Crystal record: CaSn3O4 (P-62c)

This crystal was modelled from BaSn3O4 (P-62c; itself a constructed crystal) by replacing Ba by Ca.

Structure relaxed by HSE06 in our DFT code. Also run on that structure: the hybrid DD-r2SCANH+SOC (our DFT code). Relaxed separately: r2SCAN (our DFT code).

Computing times, on virtual CPUs of a shared AMD EPYC server
Method | k-points | One run
HSE06 (our DFT code) | 4×4×4 | 67 s on 4 CPUs
r2SCAN (our DFT code) | 4×4×4 | 50 s on 1 CPU
r2SCAN+D3(BJ)-ATM (our DFT code) | 4×4×4 | 28 s on 1 CPU
DD-r2SCANH+SOC (our DFT code) | 2×2×2 | 1.8 min on 4 CPUs
One run is the wall time to compute the 16-atom cell from scratch, at fixed geometry with those k-points, plus any analysis of its bands, orbitals and charges, which differs between methods. One run of DD-r2SCANH+SOC (our DFT code) leaves out the run for its permittivity.

A machine-learned potential finds that this structure, once disturbed, distorts and gains at least 69 meV per atom. DD-r2SCANH is a dielectric-dependent global hybrid on r2SCAN, whose share of exact exchange is 1/ε∞. By the cell's electronic permittivity in r2SCAN, 1/ε∞ is 16.4%.

data_CaSn3O4
_symmetry_space_group_name_H-M 'P-62c'
_symmetry_Int_Tables_number 190
_cell_length_a 7.35
_cell_length_b 7.35
_cell_length_c 5.91
_cell_angle_alpha 90
_cell_angle_beta 90
_cell_angle_gamma 120
loop_
_atom_site_label
_atom_site_fract_x
_atom_site_fract_y
_atom_site_fract_z
O1 0.6667 0.3333 0.25
O2 0 0.3942 0
Sn1 0.3399 0.1636 0.25
Ca1 0.3333 0.6667 0.25

Ca has 8 O at 2.70 to 2.96 Å; Sn has 3 O at 2.07 to 2.08 Å.

At 0 K, PBEsol in our DFT code finds it unstable, with imaginary vibration at the zone centre (down to 185i cm⁻¹).

Property | HSE06 | r2SCAN | DD-r2SCANH+SOC
Band gap (eV) | 2.09 | 1.74 | 2.58
Formation energy (eV/atom) | −1.594 | −1.760 | n/a
Volume per atom (Å³) | 17.28 | 17.22 | n/a
Harmonic-mean electron mass (m_e) | n/a | 0.579 | n/a
Harmonic-mean hole mass (m_e) | n/a | 1.50 | n/a

In HSE06 the gap is nearly direct. Local-orbital PBEsol in the program SIESTA disagrees on the harmonic-mean hole mass, giving 0.94 m_e. PBEsol in our DFT code disagrees on the harmonic-mean hole mass, giving 1.00 m_e.